Relaxed crystal structures

MgHg12Cd11O24 (C2/m), relaxed in r2SCANh:
{"group": "C2/m", "cell": {"a": 15.172, "b": 10.354, "c": 11.99, "beta": 125.68}, "sites": [["Mg", "2a", 0, 0, 0], ["Hg", "4i", 0.2472, 0, 0.3669], ["Hg", "4i", 0.2504, 0, 0.8749], ["Hg", "8j", 0.2468, 0.1622, 0.1247], ["Hg", "8j", 0.2499, 0.1664, 0.6234], ["Cd", "2c", 0, 0, 0.5], ["Cd", "4g", 0, 0.3302, 0], ["Cd", "4h", 0, 0.3325, 0.5], ["Cd", "4i", 0.4998, 0, 0.2508], ["Cd", "8j", 0.001, 0.1647, 0.7546], ["O", "4i", 0.0903, 0, 0.22], ["O", "4i", 0.0927, 0, 0.7347], ["O", "4i", 0.4047, 0, 0.5122], ["O", "4i", 0.4079, 0, 0.0152], ["O", "8j", 0.0886, 0.1532, 0.9889], ["O", "8j", 0.0924, 0.1662, 0.4817], ["O", "8j", 0.0926, 0.3335, 0.2347], ["O", "8j", 0.0947, 0.3313, 0.7378]]}

Hg12Cd11VO24 (C2/m), relaxed in r2SCANh:
{"group": "C2/m", "cell": {"a": 15.455, "b": 10.345, "c": 11.972, "beta": 126.59}, "sites": [["Hg", "4i", 0.2481, 0, 0.3743], ["Hg", "4i", 0.2478, 0, 0.8645], ["Hg", "8j", 0.2448, 0.1586, 0.626], ["Hg", "8j", 0.2486, 0.3333, 0.8745], ["Cd", "2a", 0, 0, 0], ["Cd", "4g", 0, 0.332, 0], ["Cd", "4h", 0, 0.3326, 0.5], ["Cd", "4i", 0.4985, 0, 0.7499], ["Cd", "8j", 0.0005, 0.1654, 0.7484], ["V", "2c", 0, 0, 0.5], ["O", "4i", 0.0891, 0, 0.7156], ["O", "4i", 0.0898, 0, 0.2376], ["O", "4i", 0.4058, 0, 0.011], ["O", "4i", 0.4064, 0, 0.5113], ["O", "8j", 0.0849, 0.1428, 0.4923], ["O", "8j", 0.09, 0.3322, 0.7339], ["O", "8j", 0.0932, 0.166, 0.9856], ["O", "8j", 0.0964, 0.3299, 0.2429]]}

CuHg12Cd11O24 (C2/m), relaxed in r2SCANh:
{"group": "C2/m", "cell": {"a": 13.861, "b": 10.267, "c": 11.946, "beta": 119.84}, "sites": [["Cu", "2a", 0, 0, 0], ["Hg", "4i", 0.2499, 0, 0.8736], ["Hg", "4i", 0.2531, 0, 0.3831], ["Hg", "8j", 0.2425, 0.1585, 0.1244], ["Hg", "8j", 0.2494, 0.3327, 0.3738], ["Cd", "2c", 0, 0, 0.5], ["Cd", "4g", 0, 0.3294, 0], ["Cd", "4h", 0, 0.3322, 0.5], ["Cd", "4i", 0.4966, 0, 0.2471], ["Cd", "8j", 0.0004, 0.1642, 0.2471], ["O", "4i", 0.0975, 0, 0.7235], ["O", "4i", 0.1038, 0, 0.2293], ["O", "4i", 0.4023, 0, 0.0238], ["O", "4i", 0.407, 0, 0.5316], ["O", "8j", 0.0877, 0.1448, 0.9782], ["O", "8j", 0.0969, 0.3335, 0.2224], ["O", "8j", 0.0986, 0.1676, 0.4743], ["O", "8j", 0.1024, 0.3295, 0.7303]]}

CuHg12Cd11O24 (C2/m), relaxed in r2SCAN:
{"group": "C2/m", "cell": {"a": 13.931, "b": 10.275, "c": 11.98, "beta": 119.94}, "sites": [["Cu", "2a", 0, 0, 0], ["Hg", "4i", 0.2498, 0, 0.8736], ["Hg", "4i", 0.2531, 0, 0.3833], ["Hg", "8j", 0.2424, 0.1583, 0.1245], ["Hg", "8j", 0.2494, 0.3328, 0.3737], ["Cd", "2c", 0, 0, 0.5], ["Cd", "4g", 0, 0.3294, 0], ["Cd", "4h", 0, 0.3322, 0.5], ["Cd", "4i", 0.4964, 0, 0.247], ["Cd", "8j", 0.0005, 0.1641, 0.2471], ["O", "4i", 0.0969, 0, 0.7236], ["O", "4i", 0.1035, 0, 0.2287], ["O", "4i", 0.4027, 0, 0.0237], ["O", "4i", 0.4077, 0, 0.5318], ["O", "8j", 0.0871, 0.1443, 0.9783], ["O", "8j", 0.0964, 0.3335, 0.2225], ["O", "8j", 0.0982, 0.1675, 0.4743], ["O", "8j", 0.102, 0.3294, 0.7305]]}

BaHg12Cd11O24 (C2/m), relaxed in r2SCAN:
{"group": "C2/m", "cell": {"a": 15.005, "b": 10.554, "c": 12.229, "beta": 124.4}, "sites": [["Ba", "2a", 0, 0, 0], ["Hg", "4i", 0.2503, 0, 0.8757], ["Hg", "4i", 0.2535, 0, 0.3907], ["Hg", "8j", 0.2438, 0.3241, 0.8755], ["Hg", "8j", 0.2498, 0.332, 0.3716], ["Cd", "2c", 0, 0, 0.5], ["Cd", "4g", 0, 0.3375, 0], ["Cd", "4h", 0, 0.3354, 0.5], ["Cd", "4i", 0.4997, 0, 0.2477], ["Cd", "8j", 0.0013, 0.1699, 0.2579], ["O", "4i", 0.0937, 0, 0.7326], ["O", "4i", 0.097, 0, 0.2547], ["O", "4i", 0.4069, 0, 0.0185], ["O", "4i", 0.4107, 0, 0.5245], ["O", "8j", 0.0901, 0.3364, 0.7268], ["O", "8j", 0.0929, 0.3314, 0.2308], ["O", "8j", 0.0936, 0.1676, 0.487], ["O", "8j", 0.1024, 0.1892, 0.9753]]}

Hg12Cd11BO24 (C2/m), relaxed in r2SCAN:
{"group": "C2/m", "cell": {"a": 13.829, "b": 10.192, "c": 11.92, "beta": 119.41}, "sites": [["Hg", "4i", 0.2498, 0, 0.3726], ["Hg", "4i", 0.2546, 0, 0.8856], ["Hg", "8j", 0.2336, 0.149, 0.6238], ["Hg", "8j", 0.2483, 0.3321, 0.8725], ["Cd", "2a", 0, 0, 0], ["Cd", "4g", 0, 0.3309, 0], ["Cd", "4h", 0, 0.3263, 0.5], ["Cd", "4i", 0.4931, 0, 0.7444], ["Cd", "8j", 0.0003, 0.1629, 0.7456], ["B", "2c", 0, 0, 0.5], ["O", "4i", 0.0962, 0, 0.2228], ["O", "4i", 0.106, 0, 0.7275], ["O", "4i", 0.4028, 0, 0.5234], ["O", "4i", 0.4092, 0, 0.0355], ["O", "8j", 0.0738, 0.1163, 0.4833], ["O", "8j", 0.0951, 0.332, 0.7187], ["O", "8j", 0.0996, 0.168, 0.9729], ["O", "8j", 0.1083, 0.3256, 0.2369]]}

Hg12Cd11AuO24 (C2/m), relaxed in r2SCAN:
{"group": "C2/m", "cell": {"a": 13.834, "b": 10.335, "c": 12.076, "beta": 119.22}, "sites": [["Hg", "4i", 0.2488, 0, 0.3737], ["Hg", "4i", 0.2572, 0, 0.8963], ["Hg", "8j", 0.2459, 0.1634, 0.6249], ["Hg", "8j", 0.2492, 0.3319, 0.8705], ["Cd", "2a", 0, 0, 0], ["Cd", "4g", 0, 0.333, 0], ["Cd", "4h", 0, 0.3336, 0.5], ["Cd", "4i", 0.4961, 0, 0.7454], ["Cd", "8j", 0.003, 0.1654, 0.7532], ["Au", "2c", 0, 0, 0.5], ["O", "4i", 0.0978, 0, 0.2233], ["O", "4i", 0.108, 0, 0.7476], ["O", "4i", 0.4005, 0, 0.5242], ["O", "4i", 0.4124, 0, 0.0386], ["O", "8j", 0.0928, 0.1574, 0.4744], ["O", "8j", 0.0967, 0.333, 0.7208], ["O", "8j", 0.0996, 0.1684, 0.9782], ["O", "8j", 0.1013, 0.3303, 0.228]]}

SrHg12Cd11O24 (C2/m), relaxed in r2SCANh:
{"group": "C2/m", "cell": {"a": 14.945, "b": 10.485, "c": 12.129, "beta": 124.38}, "sites": [["Sr", "2a", 0, 0, 0], ["Hg", "4i", 0.2499, 0, 0.8753], ["Hg", "4i", 0.252, 0, 0.3835], ["Hg", "8j", 0.2464, 0.328, 0.8752], ["Hg", "8j", 0.2499, 0.3328, 0.3732], ["Cd", "2c", 0, 0, 0.5], ["Cd", "4g", 0, 0.3359, 0], ["Cd", "4h", 0, 0.3344, 0.5], ["Cd", "4i", 0.5, 0, 0.2488], ["Cd", "8j", 0.0008, 0.1685, 0.2543], ["O", "4i", 0.0935, 0, 0.7324], ["O", "4i", 0.096, 0, 0.2437], ["O", "4i", 0.4062, 0, 0.0181], ["O", "4i", 0.4086, 0, 0.5215], ["O", "8j", 0.0915, 0.3348, 0.7291], ["O", "8j", 0.0934, 0.3324, 0.2315], ["O", "8j", 0.0938, 0.167, 0.4848], ["O", "8j", 0.0987, 0.1787, 0.9789]]}

Hg12Cd11BeO24 (C2/m), relaxed in r2SCANh:
{"group": "C2/m", "cell": {"a": 14.074, "b": 10.219, "c": 11.888, "beta": 121.07}, "sites": [["Hg", "4i", 0.2498, 0, 0.8734], ["Hg", "4i", 0.2511, 0, 0.3734], ["Hg", "8j", 0.2389, 0.1545, 0.623], ["Hg", "8j", 0.2495, 0.3331, 0.876], ["Cd", "2a", 0, 0, 0], ["Cd", "4g", 0, 0.3314, 0], ["Cd", "4h", 0, 0.3256, 0.5], ["Cd", "4i", 0.4962, 0, 0.748], ["Cd", "8j", 0.002, 0.1631, 0.2579], ["Be", "2c", 0, 0, 0.5], ["O", "4i", 0.0967, 0, 0.2248], ["O", "4i", 0.0984, 0, 0.7174], ["O", "4i", 0.4044, 0, 0.0253], ["O", "4i", 0.405, 0, 0.5227], ["O", "8j", 0.0815, 0.1332, 0.4825], ["O", "8j", 0.0957, 0.3339, 0.7245], ["O", "8j", 0.0967, 0.1673, 0.9723], ["O", "8j", 0.1034, 0.3283, 0.2346]]}

Hg12Cd11CrO24 (C2/m), relaxed in r2SCANh:
{"group": "C2/m", "cell": {"a": 15.899, "b": 10.356, "c": 11.962, "beta": 128.66}, "sites": [["Hg", "4i", 0.2459, 0, 0.8609], ["Hg", "4i", 0.2489, 0, 0.3745], ["Hg", "8j", 0.2443, 0.1573, 0.6248], ["Hg", "8j", 0.249, 0.3333, 0.8757], ["Cd", "2a", 0, 0, 0], ["Cd", "4g", 0, 0.3321, 0], ["Cd", "4h", 0, 0.3318, 0.5], ["Cd", "4i", 0.499, 0, 0.7504], ["Cd", "8j", 0.0008, 0.1654, 0.2533], ["Cr", "2c", 0, 0, 0.5], ["O", "4i", 0.0854, 0, 0.7146], ["O", "4i", 0.0901, 0, 0.2434], ["O", "4i", 0.4053, 0, 0.0043], ["O", "4i", 0.4076, 0, 0.506], ["O", "8j", 0.0843, 0.1444, 0.498], ["O", "8j", 0.0898, 0.3322, 0.7404], ["O", "8j", 0.092, 0.1659, 0.9896], ["O", "8j", 0.097, 0.3305, 0.2494]]}

AgHg12Cd11O24 (C2/m), relaxed in r2SCANh:
{"group": "C2/m", "cell": {"a": 13.87, "b": 10.336, "c": 12.005, "beta": 119.71}, "sites": [["Ag", "2a", 0, 0, 0], ["Hg", "4i", 0.2494, 0, 0.8739], ["Hg", "4i", 0.2543, 0, 0.3884], ["Hg", "8j", 0.2465, 0.1633, 0.125], ["Hg", "8j", 0.2495, 0.3324, 0.3724], ["Cd", "2c", 0, 0, 0.5], ["Cd", "4g", 0, 0.333, 0], ["Cd", "4h", 0, 0.3331, 0.5], ["Cd", "4i", 0.4974, 0, 0.2472], ["Cd", "8j", 0.0017, 0.1655, 0.2513], ["O", "4i", 0.0978, 0, 0.7237], ["O", "4i", 0.1042, 0, 0.239], ["O", "4i", 0.4013, 0, 0.0243], ["O", "4i", 0.4087, 0, 0.5334], ["O", "8j", 0.0938, 0.1592, 0.975], ["O", "8j", 0.0971, 0.3333, 0.2225], ["O", "8j", 0.0988, 0.1679, 0.4768], ["O", "8j", 0.1005, 0.3312, 0.7276]]}

BaHg12Cd11O24 (C2/m), no spin, relaxed in r2SCANh:
{"group": "C2/m", "cell": {"a": 14.724, "b": 10.535, "c": 12.176, "beta": 123.38}, "sites": [["Ba", "2a", 0, 0, 0], ["Hg", "4i", 0.2505, 0, 0.876], ["Hg", "4i", 0.2532, 0, 0.3901], ["Hg", "8j", 0.2435, 0.3243, 0.8755], ["Hg", "8j", 0.2498, 0.3319, 0.3716], ["Cd", "2c", 0, 0, 0.5], ["Cd", "4g", 0, 0.3374, 0], ["Cd", "4h", 0, 0.3354, 0.5], ["Cd", "4i", 0.4999, 0, 0.248], ["Cd", "8j", 0.0012, 0.1698, 0.2578], ["O", "4i", 0.0951, 0, 0.7312], ["O", "4i", 0.0976, 0, 0.2522], ["O", "4i", 0.406, 0, 0.0204], ["O", "4i", 0.4096, 0, 0.526], ["O", "8j", 0.0912, 0.3362, 0.7253], ["O", "8j", 0.094, 0.3313, 0.2292], ["O", "8j", 0.0947, 0.1674, 0.4852], ["O", "8j", 0.1041, 0.1893, 0.9739]]}
